Relaxed structures: Fm-3m Fe3Si(110) on Pm-3m FeCo(110)

1 cell of Fe3Si(110) on 2 of FeCo(110), with [1-10] along [1-10]; the film is strained by +0.8% and +0.8% in the plane and −0.9% along its normal. The learned potential PET-MAD placed the film on the substrate, for up to three pairs of terminations. DFT then relaxed up to 6 Å on each side of the interface, with the rest of the substrate held and the rest of the film rigid, and the same atoms of each slab alone.

The interface (12 Co, 30 Fe and 6 Si atoms), relaxed in r2SCAN+rVV10:
48
Lattice="0 3.9993 0 -5.6559 0 0 0 0 35.84" pbc="T T F"
Co -4.242 0 7.082
Co -1.414 0 7.082
Fe -2.828 2 7.082
Fe 0 2 7.082
Fe -2.828 0 9.082
Fe 0 0 9.082
Co -4.242 2 9.082
Co -1.414 2 9.082
Co -4.242 0 11.082
Co -1.414 0 11.082
Fe -2.828 2 11.082
Fe 0 2 11.082
Fe -2.828 0 13.072
Fe 0 0 13.074
Co -4.243 2 13.073
Co -1.413 2 13.073
Co -4.241 0 15.058
Co -1.414 0 15.058
Fe -2.828 2 15.073
Fe 0 2 15.08
Co -4.245 2 17.038
Co -1.41 2 17.038
Fe -2.828 0 17.079
Fe 0 0 17.07
Si -2.827 1.998 19.032
Fe -4.232 3.998 19.032
Fe -1.421 3.998 19.032
Fe -5.654 1.998 19.063
Fe -4.24 1.996 21.014
Fe -1.413 1.996 21.014
Si -5.654 3.996 21.007
Fe -2.826 3.996 21.026
Fe -5.654 1.996 22.985
Si -2.826 1.996 22.963
Fe -4.245 3.995 22.98
Fe -1.407 3.995 22.98
Fe -4.24 1.996 24.951
Fe -1.412 1.996 24.951
Si -5.654 3.995 24.951
Fe -2.826 3.995 24.951
Fe -5.654 1.996 26.916
Si -2.826 1.996 26.916
Fe -4.24 3.995 26.916
Fe -1.412 3.995 26.916
Fe -4.24 1.996 28.88
Fe -1.412 1.996 28.88
Si -5.654 3.995 28.88
Fe -2.826 3.995 28.88

The strained slab of Fm-3m Fe3Si(110) alone (18 Fe and 6 Si atoms), relaxed in r2SCAN+rVV10:
24
Lattice="0 3.9993 0 -5.6559 0 0 0 0 23.04" pbc="T T F"
Fe -4.213 0.009 6.476
Fe -1.429 0.009 6.476
Fe -5.649 2.007 6.639
Si -2.821 2.009 6.574
Si -5.649 0.007 8.54
Fe -4.237 2.007 8.541
Fe -1.406 2.007 8.541
Fe -2.821 0.007 8.557
Fe -4.242 0.004 10.52
Fe -1.401 0.004 10.52
Fe -5.65 2.004 10.527
Si -2.821 2.004 10.508
Si -5.649 0.001 12.502
Fe -2.821 0.001 12.502
Fe -4.235 2.001 12.502
Fe -1.407 2.001 12.502
Fe -4.235 0.001 14.467
Fe -1.407 0.001 14.467
Fe -5.649 2.001 14.467
Si -2.821 2.001 14.467
Si -5.649 0.001 16.431
Fe -2.821 0.001 16.431
Fe -4.235 2.001 16.431
Fe -1.407 2.001 16.431
